Relaxed structures from a DFT study of an O vacancy holding one H in amorphous In-Ga-Zn oxide (In:Ga:Zn = 10:1:1)

They can include metastable forms and reference structures, such as a clean host or a free molecule. Learned potentials proposed many of the starting structures, and made any amorphous part.

A periodic cell (Ga6HIn60O104Zn6, charge +1), relaxed in HSE06:
177
Lattice="13.3499 0 0 0 13.3499 0 0 0 13.3499" pbc="T T T"
O 7.3 3.666 0.122
O 3.633 3.532 0.16
In 10.327 12.816 0.325
O 9.457 5.867 0.442
O 11.661 11.104 0.368
Zn 0.579 0.521 0.602
In 7.569 1.534 0.625
O 0.329 4.027 0.705
O 6.281 9.847 0.706
In 4.018 1.497 0.949
In 2.165 4.978 0.951
O 0.739 9.117 0.989
In 12.119 2.651 1.067
O 3.987 12.605 1.096
O 1.399 12.209 1.215
In 12.727 7.437 1.397
O 5.76 5.534 1.511
Zn -0.001 10.931 1.498
In 10.479 9.593 1.645
O 4.142 7.93 1.68
O 8.833 10.691 1.743
In 5.718 11.709 1.731
O 7.215 13.186 1.88
O 1.189 6.687 2.248
In 2.311 8.595 2.239
O 13.218 1.317 2.318
O 5.448 2.437 2.262
Ga 9.484 6.16 2.259
O 9.13 8.006 2.323
O 10.228 13.247 2.331
In 6.916 4.126 2.383
In 7.432 9.191 2.393
O 8 2.353 2.648
O 10.931 3.326 2.594
O 11.378 6.206 2.617
H 6.815 6.79 2.561
O 2.877 1.561 2.718
O 3.126 4.884 2.864
O 11.959 8.931 2.953
In 2.812 12.489 2.985
In 4.611 6.418 3.067
In 8.682 12.128 3.22
O 6.601 7.384 3.309
O 2.866 10.322 3.329
O 12.746 11.695 3.266
O 6.706 10.779 3.444
In 11.908 0.209 3.535
In 6.409 1.011 3.572
O 4.92 12.768 3.578
In 4.031 3.135 3.702
O 0.614 3.875 3.745
In 9.607 2.502 3.934
In 12.06 4.561 3.879
In 1.226 1.901 3.984
O 5.574 4.698 4.115
In 1.608 5.746 4.135
Zn 11.621 7.418 4.245
O 3.083 7.639 4.158
O 9.82 10.84 4.534
In 11.841 10.478 4.591
O 7.65 13.082 4.814
O 2.002 13.245 4.766
O 10.353 0.819 4.868
In 8.121 6.749 4.886
Ga 3.321 9.346 4.86
O 12.995 6.164 4.997
O 5.397 2.046 5.09
O 12.994 1.158 5.177
In 5.895 11.743 5.194
O 2.786 2.592 5.39
O 8.158 3.006 5.39
O 10.917 3.658 5.399
O 10.131 6.75 5.486
O 7.773 8.653 5.597
O 12.03 8.733 5.79
O 4.77 10.002 5.794
In 6.291 3.772 5.872
Zn 3.959 1.05 6.072
O 2.14 5.409 6.087
O 2.2 9.939 6.191
In 8.95 10.313 6.326
In 0.694 12.937 6.336
In 9.09 0.315 6.412
O 7.341 5.549 6.448
O 12.769 11.291 6.362
O 4.58 12.671 6.523
In 11.923 2.174 6.72
In 9.325 3.989 6.744
In 0.379 9.384 6.838
Ga 10.825 7.722 6.871
In 0.283 5.732 7.004
In 6.242 8.929 6.96
O 7.024 10.93 6.98
In 2.914 3.784 7.112
O 4.673 7.592 7.162
O 9.954 11.925 7.313
In 3.533 11.103 7.408
O 9.94 2.054 7.523
O 13.107 3.744 7.515
O 4.973 4.251 7.468
O 7.589 0.411 7.748
O 1.064 7.595 7.736
O 9.893 9.033 7.713
O 12.806 0.564 7.785
O 3.786 1.887 7.988
In 5.835 6.091 8.031
O 11.907 6.754 8
O 1.912 12.341 8.06
O 9.427 4.981 8.465
In 2.99 7.784 8.545
In 11.597 11.535 8.492
O 7.161 8.162 8.729
O 13.016 9.844 8.712
In 6.699 12.204 8.725
O 7.199 3.078 8.814
O 2.13 4.685 8.808
O 2.907 9.819 9.12
O 4.676 11.879 9.145
In 3.165 0.233 9.254
In 8.527 1.485 9.304
In 5.188 2.902 9.268
In 0.473 3.587 9.508
Ga 13.26 0.704 9.585
In 10.832 5.836 9.637
In 8.997 9.188 9.588
O 4.358 6.738 9.69
In 13.074 7.88 9.686
Ga 8.2 4.425 9.774
O 6.764 5.524 9.803
O 1.584 1.513 9.892
In 1.125 10.915 9.936
O 7.823 10.919 9.969
O 12.899 12.314 10.009
O 10.114 0.381 10.138
O 12.383 2.198 10.193
O 10.578 10.611 10.212
O 12.66 5.268 10.259
O 7.101 0.276 10.366
O 1.63 7.31 10.361
O 11.001 7.803 10.472
O 4.389 1.245 10.63
In 6.421 7.432 10.604
In 2.905 5.561 10.721
Zn 9.249 12.149 10.681
O 9.039 3.037 10.789
O 4.378 3.949 10.938
In 4.144 10.588 10.867
O 9.29 5.607 11.091
O 2.538 11.995 11.072
O 5.653 9.232 11.33
O 0.187 9.482 11.289
O 1.456 4.035 11.391
Ga 5.723 0.246 11.537
In 10.846 1.778 11.518
O 8.279 8.534 11.49
In 2.824 2.479 11.638
In 11.628 9.998 11.9
O 5.522 11.841 12.023
In 7.233 10.508 12.122
In 13.004 4.847 12.27
In 9.725 7.293 12.286
O 5.798 6.632 12.395
In 1.522 8.116 12.373
O 3.164 9.408 12.462
O 8.985 11.653 12.517
O 11.243 3.615 12.687
In 9.177 4.128 12.667
O 2.792 6.312 12.789
In 5.357 4.683 12.934
O 13.22 6.801 12.856
O 2.301 1.032 13.031
Zn 2.651 12.312 13.002
O 5.747 1.259 13.051
O 9.411 1.34 13.119
O 12.086 0.852 13.161
In 4.816 8.308 13.153
O 11.055 8.495 13.326

A periodic cell (Ga6HIn60O104Zn6, charge +1), relaxed in r2SCAN:
177
Lattice="13.3499 0 0 0 13.3499 0 0 0 13.3499" pbc="T T T"
O 3.588 3.52 0.134
O 7.351 3.696 0.082
O 9.597 5.859 0.4
In 10.304 12.841 0.375
O 11.646 11.142 0.455
Zn 0.587 0.429 0.571
In 7.542 1.582 0.62
O 0.378 4.092 0.687
O 6.246 9.799 0.718
In 4.018 1.496 0.927
In 12.307 2.616 0.959
In 2.235 5.035 0.976
O 0.727 9.123 0.997
O 3.998 12.617 1.076
O 1.421 12.173 1.22
In 12.695 7.435 1.392
O 5.633 5.408 1.464
Zn 0.004 10.908 1.513
O 4.179 7.955 1.708
In 10.396 9.566 1.67
O 8.717 10.606 1.729
In 5.72 11.679 1.713
O 7.221 13.184 1.84
H 10.341 3.919 2
O 5.492 2.425 2.195
Ga 9.38 6.147 2.215
O 1.173 6.686 2.216
In 2.326 8.605 2.24
O 13.217 1.303 2.326
In 7.083 4.316 2.371
O 9.091 7.956 2.43
O 10.197 13.283 2.407
O 10.921 3.292 2.462
In 7.278 9.051 2.47
O 8.044 2.396 2.617
O 11.311 6.15 2.634
O 2.88 1.565 2.706
O 3.173 4.951 2.903
O 11.925 8.904 2.94
In 2.825 12.511 2.99
In 4.768 6.454 3.075
In 8.622 12.058 3.202
O 2.88 10.355 3.328
O 12.825 11.682 3.283
In 6.408 1.032 3.53
O 6.699 10.786 3.47
In 11.937 0.166 3.573
In 4.101 3.179 3.638
O 6.518 7.457 3.6
O 4.92 12.781 3.567
O 0.603 3.915 3.679
In 12.084 4.62 3.936
In 1.253 1.951 3.983
In 9.573 2.372 3.958
O 5.686 4.66 4.112
In 1.644 5.818 4.138
Zn 11.547 7.415 4.236
O 3.024 7.674 4.159
O 9.821 10.862 4.528
In 11.835 10.462 4.564
O 7.662 13.122 4.79
O 2.104 13.297 4.84
In 7.984 6.863 4.947
Ga 3.294 9.365 4.869
O 10.463 0.829 4.986
O 12.992 6.219 5.01
O 5.358 2.005 5.069
O 13.055 1.165 5.196
In 5.872 11.778 5.208
O 2.793 2.67 5.331
O 10.854 3.626 5.279
O 8.146 2.842 5.45
O 10.04 6.697 5.467
O 7.834 8.747 5.731
O 11.966 8.72 5.769
O 4.742 10.028 5.814
In 6.287 3.693 5.893
Zn 3.846 1.017 5.963
O 2.14 5.459 6.096
O 2.153 9.977 6.186
O 12.733 11.31 6.324
In 0.708 12.917 6.343
In 8.999 0.392 6.409
O 7.394 5.474 6.448
In 8.978 10.398 6.377
O 4.554 12.705 6.558
In 11.874 2.112 6.714
In 9.289 4.063 6.675
Ga 10.753 7.713 6.844
In 0.318 9.412 6.838
In 0.286 5.75 7.033
In 6.225 8.989 7.001
O 7.005 10.996 6.994
In 2.907 3.804 7.091
O 4.673 7.604 7.138
In 3.522 11.1 7.419
O 9.902 12.025 7.36
O 9.915 2.113 7.536
O 13.068 3.718 7.466
O 4.967 4.273 7.46
O 9.935 9.072 7.73
O 7.495 0.474 7.752
O 12.722 0.463 7.829
O 1.024 7.639 7.754
O 3.752 1.914 7.943
In 5.848 6.11 8.026
O 11.875 6.758 7.952
O 1.881 12.34 8.091
O 9.407 5.016 8.428
In 2.977 7.79 8.528
In 11.574 11.694 8.548
O 7.171 8.12 8.724
O 12.988 9.923 8.72
In 6.701 12.215 8.747
O 7.203 3.085 8.779
O 2.074 4.766 8.761
O 2.907 9.825 9.126
In 3.188 0.248 9.216
In 5.184 2.915 9.24
O 4.677 11.888 9.165
In 8.544 1.498 9.281
In 0.463 3.601 9.472
Ga 13.277 0.713 9.616
In 10.829 5.846 9.594
In 9.038 9.192 9.604
Ga 8.198 4.431 9.735
O 4.356 6.751 9.682
In 13.051 7.942 9.689
O 6.73 5.486 9.816
O 1.593 1.543 9.864
In 1.121 10.946 9.943
O 7.804 10.894 9.988
O 10.144 0.345 10.088
O 12.901 12.357 10.137
O 12.38 2.216 10.179
O 12.669 5.307 10.219
O 10.565 10.669 10.223
O 7.193 0.246 10.421
O 1.617 7.351 10.371
O 10.965 7.83 10.43
O 4.426 1.244 10.592
In 6.449 7.419 10.616
O 9.083 3.04 10.739
In 2.894 5.594 10.718
Zn 9.179 12.182 10.704
O 4.352 3.952 10.917
In 4.152 10.591 10.88
O 9.274 5.626 11.05
O 2.554 12.019 11.075
O 5.642 9.211 11.338
O 0.154 9.526 11.309
O 1.452 4.058 11.36
Ga 5.747 0.243 11.528
In 10.846 1.749 11.496
O 8.283 8.535 11.509
In 2.812 2.476 11.625
In 11.604 10.118 11.939
O 5.546 11.844 12.053
In 13.021 4.89 12.238
In 7.241 10.466 12.17
In 9.779 7.309 12.252
O 5.827 6.597 12.394
In 1.496 8.171 12.382
O 3.151 9.46 12.499
O 9.027 11.623 12.536
In 9.205 4.139 12.598
O 11.285 3.6 12.678
O 2.814 6.387 12.79
O 13.172 6.847 12.82
In 5.371 4.621 12.894
O 2.278 1.009 13.013
O 5.738 1.327 12.989
Zn 2.681 12.273 12.998
O 12.122 0.808 13.133
O 9.417 1.351 13.111
In 4.774 8.244 13.135
O 11.053 8.539 13.336

A periodic cell (Ga6HIn60O104Zn6, charge +1), relaxed in HSE06:
177
Lattice="13.3499 0 0 0 13.3499 0 0 0 13.3499" pbc="T T T"
O 3.599 3.511 0.137
O 7.358 3.691 0.066
O 9.593 5.871 0.364
O 11.646 11.131 0.416
In 10.306 12.833 0.358
Zn 0.598 0.438 0.593
In 7.555 1.587 0.632
O 0.366 4.08 0.691
O 6.257 9.826 0.728
In 4.031 1.493 0.945
In 12.289 2.61 0.945
In 2.228 5.003 0.983
O 0.743 9.105 1.016
O 4.007 12.603 1.101
O 1.419 12.167 1.229
In 12.713 7.431 1.415
O 5.66 5.396 1.456
Zn 13.348 10.902 1.514
In 10.401 9.558 1.643
O 4.162 7.93 1.681
In 5.739 11.699 1.742
O 8.743 10.609 1.772
O 7.231 13.194 1.863
H 10.347 3.917 2.009
O 5.495 2.411 2.213
Ga 9.38 6.154 2.18
O 1.173 6.676 2.244
O 13.21 1.315 2.314
In 2.332 8.581 2.259
In 7.113 4.33 2.375
O 9.092 7.959 2.379
O 10.217 13.238 2.377
O 10.925 3.288 2.461
In 7.303 9.07 2.47
O 8.046 2.402 2.625
O 11.313 6.138 2.625
O 2.892 1.592 2.711
O 3.182 4.946 2.895
O 11.903 8.896 2.936
In 4.788 6.452 3.043
In 2.836 12.478 2.993
In 8.642 12.075 3.217
O 2.885 10.327 3.339
O 12.765 11.667 3.28
In 11.933 0.174 3.546
In 6.415 1.034 3.541
O 6.705 10.789 3.475
In 4.11 3.176 3.64
O 6.542 7.461 3.572
O 4.929 12.785 3.579
O 0.626 3.897 3.708
In 12.113 4.612 3.904
In 1.267 1.924 3.985
In 9.566 2.418 3.972
O 5.678 4.681 4.089
In 1.663 5.799 4.141
Zn 11.525 7.404 4.234
O 3.056 7.658 4.16
In 11.814 10.459 4.579
O 9.812 10.879 4.572
O 7.67 13.127 4.802
O 2.008 13.255 4.759
O 10.421 0.829 4.923
Ga 3.313 9.346 4.879
O 12.989 6.21 4.992
In 7.944 6.889 4.986
O 5.411 2.054 5.077
O 13.025 1.173 5.162
In 5.884 11.776 5.207
O 10.891 3.642 5.269
O 2.818 2.639 5.352
O 8.159 3.015 5.407
O 10.005 6.743 5.469
O 11.974 8.719 5.774
O 7.796 8.763 5.759
O 4.746 10.039 5.826
In 6.287 3.775 5.878
Zn 3.958 1.079 6.042
O 2.113 5.429 6.1
O 2.171 9.938 6.201
O 12.751 11.287 6.339
In 0.696 12.92 6.322
In 9.071 0.342 6.419
In 8.954 10.391 6.39
O 7.309 5.561 6.482
O 4.549 12.701 6.524
In 11.912 2.145 6.698
In 9.349 4.053 6.685
In 0.337 9.382 6.826
Ga 10.75 7.726 6.85
In 0.26 5.749 7.006
In 6.208 9.012 7.038
O 7.001 11.012 7.011
In 2.902 3.795 7.096
O 4.655 7.644 7.186
In 3.514 11.118 7.405
O 9.948 11.984 7.36
O 9.941 2.103 7.49
O 13.048 3.753 7.488
O 4.952 4.263 7.462
O 7.571 0.452 7.75
O 9.925 9.077 7.745
O 12.795 0.542 7.775
O 1.024 7.612 7.754
O 11.862 6.75 7.945
O 3.771 1.903 7.975
In 5.781 6.109 8.034
O 1.894 12.35 8.064
O 9.413 5.014 8.416
In 11.589 11.555 8.524
In 2.959 7.804 8.557
O 13.011 9.872 8.711
O 7.179 3.089 8.819
O 2.096 4.69 8.789
O 7.154 8.205 8.764
In 6.689 12.244 8.751
O 2.9 9.834 9.128
O 4.666 11.893 9.146
In 3.167 0.245 9.237
In 8.527 1.509 9.293
In 5.169 2.912 9.262
In 0.452 3.586 9.485
Ga 13.266 0.703 9.575
In 10.834 5.833 9.592
In 8.982 9.219 9.597
Ga 8.188 4.45 9.722
O 4.323 6.737 9.685
In 13.055 7.917 9.689
O 6.746 5.54 9.782
O 1.58 1.518 9.88
In 1.127 10.929 9.943
O 7.809 10.942 9.992
O 12.898 12.327 10.034
O 10.103 0.379 10.122
O 12.375 2.192 10.173
O 12.651 5.268 10.237
O 10.569 10.632 10.238
O 7.113 0.299 10.376
O 1.6 7.325 10.371
O 11.011 7.795 10.439
O 4.384 1.249 10.621
In 6.436 7.434 10.62
O 9.087 3.062 10.726
In 2.883 5.567 10.722
Zn 9.22 12.17 10.71
O 4.361 3.953 10.931
In 4.149 10.594 10.869
O 9.271 5.634 11.027
O 2.543 11.997 11.08
O 5.653 9.233 11.341
O 0.171 9.515 11.303
O 1.44 4.032 11.368
Ga 5.722 0.257 11.535
In 10.844 1.764 11.5
O 8.287 8.543 11.498
In 2.805 2.472 11.643
In 11.627 10.072 11.934
O 5.528 11.85 12.023
In 9.78 7.314 12.225
In 7.229 10.498 12.161
In 13.026 4.894 12.251
O 5.777 6.612 12.38
In 1.5 8.138 12.385
O 3.156 9.415 12.461
O 8.989 11.646 12.546
In 9.199 4.154 12.579
O 11.276 3.605 12.679
O 2.752 6.331 12.783
O 13.168 6.841 12.85
In 5.368 4.63 12.902
O 2.297 1.008 13.032
O 5.751 1.296 13.023
Zn 2.684 12.285 13.01
O 12.121 0.815 13.127
O 9.416 1.339 13.113
In 4.8 8.289 13.143
O 11.041 8.537 13.316

A periodic cell (Ga6HIn60O104Zn6, charge +1), relaxed in r2SCAN:
177
Lattice="13.3499 0 0 0 13.3499 0 0 0 13.3499" pbc="T T T"
O 3.626 3.504 0.139
O 11.758 10.917 0.094
In 10.455 12.692 0.166
In 7.776 1.512 0.507
O 9.111 5.937 0.458
Zn 0.595 0.57 0.6
H 9.42 2.756 0.59
O 10.739 8.029 0.684
O 0.357 4.093 0.764
O 6.316 9.75 0.757
In 4.021 1.45 0.917
In 12.13 2.692 0.997
In 2.256 4.982 1.007
O 0.788 9.103 1.034
O 3.982 12.558 1.061
O 1.407 12.25 1.189
Zn 0.121 10.906 1.276
O 5.666 5.554 1.407
In 12.826 7.418 1.479
In 5.751 11.674 1.646
O 4.19 7.965 1.724
In 10.783 9.895 1.71
O 7.272 13.154 1.792
Ga 9.922 6.7 1.863
O 8.854 10.286 1.897
O 10.136 13.183 2.134
In 6.707 4.023 2.159
O 13.156 1.286 2.308
O 5.353 2.381 2.263
O 1.27 6.648 2.255
In 2.366 8.597 2.309
O 7.954 2.4 2.599
O 10.99 3.357 2.559
In 7.303 8.978 2.595
O 2.844 1.509 2.696
O 11.487 6.133 2.656
O 12.292 11.494 2.811
O 3.229 4.902 2.921
In 2.855 12.475 2.98
In 4.781 6.451 3.099
O 8.864 7.49 3.073
O 11.972 8.779 3.065
In 8.642 12.016 3.123
In 11.798 0.124 3.429
O 2.822 10.324 3.444
O 6.729 10.809 3.411
In 6.426 1.001 3.486
O 4.933 12.781 3.531
In 4.006 3.098 3.742
O 0.777 3.826 3.77
In 12.217 4.47 3.845
O 6.291 7.628 3.842
In 9.611 2.586 3.856
In 1.204 1.799 3.995
O 5.707 4.633 4.042
In 1.713 5.775 4.177
O 3.041 7.625 4.192
Zn 11.578 7.284 4.374
In 11.88 10.377 4.524
O 9.905 10.982 4.532
O 10.284 0.841 4.699
O 7.644 13.101 4.737
O 1.88 13.162 4.69
In 7.977 6.948 4.936
Ga 3.334 9.287 4.944
O 13.036 6.114 5.02
O 5.467 2.037 5.093
O 12.918 1.073 5.199
In 5.905 11.776 5.161
O 8.289 3.242 5.327
O 2.801 2.494 5.435
O 11.023 3.657 5.354
O 10.014 6.513 5.704
O 7.915 8.853 5.665
O 11.898 8.654 5.837
O 4.778 10.069 5.789
In 6.366 3.785 5.852
O 13.008 11.17 6.028
Zn 4.074 1.092 6.146
O 2.189 5.4 6.132
In 8.983 0.47 6.28
O 2.286 9.689 6.41
In 9.045 10.476 6.35
In 0.666 12.921 6.36
O 7.351 5.622 6.465
O 4.579 12.687 6.526
In 9.466 4.426 6.566
In 11.876 2.161 6.725
In 6.266 9.012 6.905
In 0.306 9.349 6.87
In 0.299 5.695 7.034
Ga 10.707 7.716 6.963
O 7.048 11.039 6.973
In 2.926 3.752 7.131
O 4.697 7.632 7.055
O 9.937 12.159 7.219
O 9.899 2.117 7.436
O 4.992 4.243 7.43
In 3.539 11.114 7.426
O 13.11 3.702 7.526
O 7.476 0.564 7.666
O 1.037 7.537 7.763
O 9.845 9.086 7.753
O 12.69 0.452 7.884
O 3.821 1.884 8.028
In 5.812 6.114 7.981
O 11.86 6.808 8.079
O 1.884 12.362 8.077
In 3.019 7.861 8.422
O 9.529 4.98 8.501
O 7.11 8.272 8.703
In 6.673 12.308 8.662
O 7.214 3.156 8.8
O 2.115 4.71 8.8
O 13.06 9.818 8.77
In 11.238 12.233 8.801
In 8.576 1.591 9.154
O 2.977 9.852 9.159
O 4.678 11.954 9.167
In 3.203 0.232 9.308
In 5.228 2.924 9.269
In 0.464 3.635 9.531
In 8.839 9.397 9.531
O 4.374 6.763 9.589
Ga -0.001 0.725 9.666
In 10.864 5.911 9.727
In 13.182 7.855 9.695
Ga 8.243 4.467 9.757
O 6.813 5.58 9.754
O 1.63 1.566 9.888
In 1.12 10.949 9.879
O 10.122 0.329 9.966
O 7.681 11.056 10.026
O 10.435 10.764 10.065
O 12.384 2.212 10.158
O 12.895 12.385 10.212
O 12.761 5.43 10.253
O 7.189 0.346 10.381
O 1.745 7.388 10.385
In 6.385 7.469 10.543
O 4.45 1.275 10.673
In 2.916 5.623 10.682
O 9.088 3.045 10.76
O 11.123 7.954 10.75
O 4.36 3.996 10.891
In 4.162 10.623 10.889
O 2.548 12.055 11.036
Zn 8.84 12.516 10.972
O 9.33 5.634 11.128
O 5.629 9.237 11.347
O 0.276 9.544 11.326
O 1.464 4.074 11.396
O 8.257 8.552 11.417
In 10.818 1.814 11.454
In 11.643 10.046 11.507
Ga 5.782 0.261 11.567
In 2.841 2.516 11.643
O 5.574 11.853 12.078
In 7.235 10.413 12.191
In 13.078 4.94 12.299
O 5.776 6.657 12.321
In 9.676 7.366 12.297
In 1.569 8.172 12.404
O 9.25 0.75 12.539
O 3.181 9.511 12.55
O 9.091 11.345 12.534
O 11.348 3.684 12.585
In 9.165 4.14 12.732
In 5.323 4.707 12.812
O 2.825 6.335 12.801
O 13.203 6.914 12.858
O 2.283 1.025 12.999
Zn 2.656 12.296 12.967
O 12.063 0.865 13.117
O 5.832 1.211 13.111
In 4.812 8.288 13.175
O 7.137 3.652 13.316

A periodic cell (Ga6HIn60O104Zn6, charge +1), relaxed in HSE06:
177
Lattice="13.3499 0 0 0 13.3499 0 0 0 13.3499" pbc="T T T"
O 3.635 3.496 0.132
O 11.727 10.906 0.086
In 10.442 12.699 0.163
O 9.151 5.934 0.44
In 7.763 1.516 0.518
Zn 0.595 0.567 0.609
H 9.411 2.788 0.608
O 0.366 4.065 0.748
O 10.74 8.031 0.685
O 6.306 9.771 0.768
In 4.02 1.45 0.928
In 12.122 2.693 0.996
In 2.248 4.965 1
O 0.788 9.094 1.05
O 3.988 12.554 1.082
O 1.406 12.242 1.182
Zn 0.115 10.902 1.295
O 5.683 5.534 1.399
In 12.828 7.417 1.49
O 4.146 7.921 1.678
In 10.785 9.889 1.706
In 5.754 11.687 1.678
O 7.271 13.158 1.814
Ga 9.928 6.703 1.861
O 8.869 10.272 1.94
O 10.14 13.139 2.132
In 6.689 4 2.161
O 13.145 1.288 2.307
O 5.35 2.363 2.281
O 1.258 6.644 2.272
In 2.361 8.584 2.319
O 7.948 2.4 2.604
O 11.007 3.341 2.576
In 7.307 8.986 2.592
O 2.846 1.516 2.701
O 11.489 6.134 2.664
O 12.277 11.493 2.826
O 3.218 4.893 2.899
In 2.86 12.466 2.986
In 4.777 6.447 3.061
O 8.85 7.468 3.066
O 11.955 8.787 3.072
In 8.644 12.012 3.135
In 11.788 0.133 3.417
O 2.848 10.311 3.43
O 6.73 10.809 3.413
In 6.431 0.994 3.499
O 4.938 12.78 3.547
In 4.004 3.097 3.741
O 0.776 3.811 3.784
In 12.228 4.465 3.844
O 6.29 7.622 3.79
In 9.605 2.613 3.865
In 1.202 1.788 3.992
O 5.658 4.638 4.019
In 1.72 5.759 4.168
O 3.052 7.622 4.186
Zn 11.595 7.284 4.386
In 11.859 10.38 4.532
O 9.894 10.993 4.572
O 1.822 13.147 4.645
O 10.25 0.848 4.665
O 7.647 13.09 4.747
In 7.955 6.969 4.929
Ga 3.348 9.284 4.941
O 13.044 6.1 5.024
O 5.533 2.074 5.103
O 12.902 1.075 5.197
O 8.319 3.538 5.191
In 5.912 11.762 5.166
O 2.836 2.482 5.432
O 11.053 3.662 5.365
O 10.009 6.552 5.725
O 7.881 8.855 5.677
In 6.378 3.862 5.818
O 4.786 10.064 5.798
O 11.909 8.659 5.851
O 13.03 11.15 6.001
O 2.188 5.362 6.112
Zn 4.162 1.12 6.171
In 9.028 0.388 6.285
In 0.645 12.913 6.344
O 2.29 9.709 6.39
In 9.031 10.45 6.368
In 9.524 4.514 6.531
O 7.282 5.708 6.47
O 4.575 12.678 6.499
In 11.875 2.166 6.729
In 6.261 9.019 6.94
In 0.328 9.347 6.86
In 0.323 5.679 7.025
Ga 10.725 7.738 6.987
O 7.051 11.041 6.984
In 2.95 3.742 7.122
O 4.686 7.661 7.103
O 9.971 12.11 7.237
O 9.882 2.079 7.381
O 5.003 4.237 7.422
In 3.531 11.126 7.411
O 13.077 3.719 7.543
O 7.526 0.527 7.672
O 1.055 7.522 7.74
O 9.816 9.074 7.772
O 12.683 0.455 7.868
O 3.845 1.882 8.039
In 5.769 6.113 7.99
O 11.862 6.816 8.103
O 1.89 12.376 8.053
O 9.552 4.951 8.487
In 3.013 7.868 8.452
O 7.093 8.35 8.749
In 6.674 12.31 8.672
O 7.2 3.15 8.842
O 2.115 4.666 8.787
O 13.107 9.786 8.765
In 11.207 12.237 8.854
In 8.583 1.604 9.132
O 2.981 9.859 9.149
O 4.675 11.961 9.146
In 3.201 0.228 9.302
In 5.221 2.921 9.28
In 0.456 3.619 9.528
Ga 0.008 0.715 9.636
O 4.354 6.745 9.597
In 8.828 9.43 9.554
Ga 8.247 4.475 9.741
O 6.847 5.626 9.717
In 10.872 5.889 9.729
In 13.186 7.845 9.674
O 1.633 1.548 9.877
In 1.125 10.938 9.882
O 10.104 0.34 9.982
O 7.696 11.093 10.04
O 10.464 10.728 10.099
O 12.392 2.187 10.16
O 12.906 12.375 10.177
O 12.749 5.39 10.264
O 7.161 0.379 10.376
O 1.725 7.359 10.373
In 6.386 7.478 10.548
O 4.428 1.277 10.677
O 9.11 3.055 10.741
In 2.901 5.597 10.673
O 11.161 7.925 10.78
O 4.363 3.994 10.89
In 4.162 10.619 10.874
O 2.55 12.036 11.031
Zn 8.783 12.589 11.016
O 9.336 5.632 11.116
O 0.297 9.534 11.326
O 1.461 4.046 11.38
O 8.276 8.564 11.433
O 5.641 9.249 11.351
In 10.824 1.827 11.456
In 11.674 9.999 11.519
Ga 5.762 0.27 11.566
In 2.841 2.511 11.648
O 5.551 11.858 12.043
In 7.219 10.432 12.192
In 13.088 4.928 12.3
O 5.736 6.663 12.306
In 9.685 7.358 12.29
In 1.568 8.138 12.397
O 3.181 9.463 12.504
O 9.255 0.789 12.562
O 11.354 3.68 12.589
O 9.018 11.413 12.568
In 9.159 4.136 12.723
In 5.32 4.71 12.814
O 2.774 6.285 12.778
O 13.212 6.891 12.885
O 2.295 1.027 13.006
Zn 2.661 12.308 12.969
O 12.05 0.867 13.125
O 5.829 1.19 13.125
In 4.822 8.313 13.17
O 7.13 3.649 13.309
